Relaxed structures: Er3Si5 on AlGaAs2(110)

The contact is strained to fit the semiconductor's face, in one or more orientations, and the learned potential PET-MAD chose the terminations. DFT then relaxed each cell, with the semiconductor's middle held.

A periodic cell with two interfaces (Al28As61Er24Ga30Si31), relaxed in r2SCAN:
174
Lattice="8.0294 0 0 0 11.3334 0 1.992 -0.7022 42.341" pbc="T T T"
Al 2.007 2.833 0
Al 6.022 2.833 0
As 0 4.245 0
As 4.015 4.245 0
Al 2.007 8.5 0
Al 6.022 8.5 0
As 0 9.911 0
As 4.015 9.911 0
Ga 4.015 0 2.007
Ga 8.029 0 2.007
As 2.007 1.422 2.007
As 6.022 1.422 2.007
Ga 4.015 5.667 2.007
Ga 8.029 5.667 2.007
As 2.007 7.089 2.007
As 6.022 7.089 2.007
Al 2.007 2.833 4.015
Al 6.022 2.833 4.015
As 4.015 4.245 4.015
As 8.029 4.245 4.015
Al 2.007 8.5 4.015
Al 6.022 8.5 4.015
As 4.015 9.911 4.015
As 8.029 9.911 4.015
Ga 4.015 0 6.022
Ga 8.029 0 6.022
As 2.007 1.422 6.022
As 6.022 1.422 6.022
Ga 4.015 5.667 6.022
Ga 8.029 5.667 6.022
As 2.007 7.089 6.022
As 6.022 7.089 6.022
Al 2.005 2.848 8.008
Al 6.02 2.848 8.009
As 4.013 9.906 8.011
As 8.027 9.906 8.011
As 4.012 4.259 8.061
As 8.027 4.258 8.061
Al 2.005 8.484 8.061
Al 6.02 8.484 8.059
Ga 4.01 0.045 9.968
Ga 8.027 0.045 9.968
As 2.003 1.473 10.03
As 6.018 1.471 10.031
Ga 4.011 5.644 10.123
Ga 8.025 5.644 10.123
As 2.003 7.046 10.079
As 6.018 7.045 10.075
As 4.011 9.745 11.84
As 8.021 9.745 11.84
Al 2.002 3.034 11.966
Al 6.017 3.036 11.962
Al 2.001 8.368 12.15
Al 6.016 8.361 12.148
As 4.009 4.425 12.28
As 8.024 4.425 12.28
Ga 4.013 -0.109 13.69
Ga 8.014 -0.109 13.689
As 1.999 1.402 13.725
As 6.013 1.417 13.733
As 1.999 7.472 14.505
As 6.013 7.476 14.498
Er 4.005 5.509 15.06
Er 8.021 5.509 15.06
Er 3.985 1.701 15.791
Er 8.04 1.701 15.791
Er 4 9.184 15.763
Er 8.026 9.184 15.763
Si 1.998 3.759 16.519
Si 6.013 3.781 16.538
Si 1.998 -0.153 16.74
Si 6.013 -0.175 16.695
Si 1.997 5.782 17.712
Si 6.012 5.756 17.805
Si 6.012 1.815 17.923
Si 6.012 9.139 17.861
Si 1.998 9.154 17.889
Si 1.997 1.825 18.063
Er 3.996 3.758 18.855
Er 8.028 3.759 18.856
Er 4.05 -0.081 19.058
Er 7.973 -0.08 19.059
Er 4.007 7.439 19.104
Er 8.017 7.439 19.104
Si 1.997 5.44 20.075
Si 6.011 5.239 20.238
Si 1.996 9.446 20.179
Si 6.012 9.395 20.167
Si 6.012 2.106 20.309
Si 1.997 0.302 21.103
Si 1.997 3.283 21.087
Si 6.012 7.361 21.234
Si 1.997 7.406 21.264
Si 6.012 -0.022 21.482
Er 3.975 9.334 22.312
Er 8.048 9.334 22.312
Er 3.974 5.546 22.434
Er 8.048 5.546 22.435
Er 4.03 1.773 22.525
Er 7.993 1.773 22.525
Si 6.011 3.696 23.447
Si 1.997 -0.201 23.491
Si 1.996 3.691 23.491
Si 6.011 7.473 23.546
Si 1.997 7.531 23.572
Si 6.011 9.736 24.309
Si 1.997 1.797 24.828
Si 6.011 1.761 24.77
Si 1.997 5.552 24.89
Si 6.011 5.553 24.901
Er 4.013 7.577 25.7
Er 8.009 7.577 25.7
Er 4.016 -0.092 25.765
Er 8.007 -0.092 25.765
Er 4.053 3.656 26.015
Er 7.969 3.655 26.015
As 1.997 9.432 26.387
Si 6.011 9.304 26.663
As 3.994 6.182 28.145
As 8.028 6.182 28.145
As 3.971 1.153 28.246
As 8.051 1.153 28.246
Ga 1.996 4.675 28.184
Ga 6.011 4.707 28.179
Ga 1.996 -0.422 28.413
Ga 6.011 -0.303 28.395
Al 4.009 7.752 30.11
Al 8.011 7.752 30.11
As 1.995 9.224 30.209
As 6.01 9.253 30.167
Al 3.999 2.208 30.449
Al 8.021 2.208 30.449
As 1.995 3.575 30.405
As 6.01 3.57 30.386
As 4.007 6.463 32.244
As 8.011 6.463 32.244
As 4.002 0.654 32.325
As 8.016 0.654 32.325
Ga 1.994 5.046 32.323
Ga 6.009 5.033 32.318
Ga 1.994 10.567 32.299
Ga 6.009 10.567 32.286
Al 4 2.132 34.305
Al 8.015 2.132 34.305
As 1.993 3.566 34.302
As 6.008 3.563 34.303
Al 4.002 7.801 34.302
Al 8.014 7.801 34.302
As 1.993 9.197 34.328
As 6.008 9.201 34.322
As 3.999 0.72 36.319
As 8.014 0.72 36.319
Ga 1.992 4.965 36.319
Ga 6.007 4.965 36.319
As 3.999 6.387 36.319
As 8.014 6.387 36.319
Ga 1.992 10.631 36.319
Ga 6.007 10.631 36.319
Al 3.999 2.131 38.326
Al 8.014 2.131 38.326
As 1.992 3.542 38.326
As 6.007 3.542 38.326
Al 3.999 7.798 38.326
Al 8.014 7.798 38.326
As 1.992 9.209 38.326
As 6.007 9.209 38.326
As 3.999 0.72 40.334
As 8.014 0.72 40.334
Ga 1.992 4.965 40.334
Ga 6.007 4.965 40.334
As 3.999 6.387 40.334
As 8.014 6.387 40.334
Ga 1.992 10.631 40.334
Ga 6.007 10.631 40.334
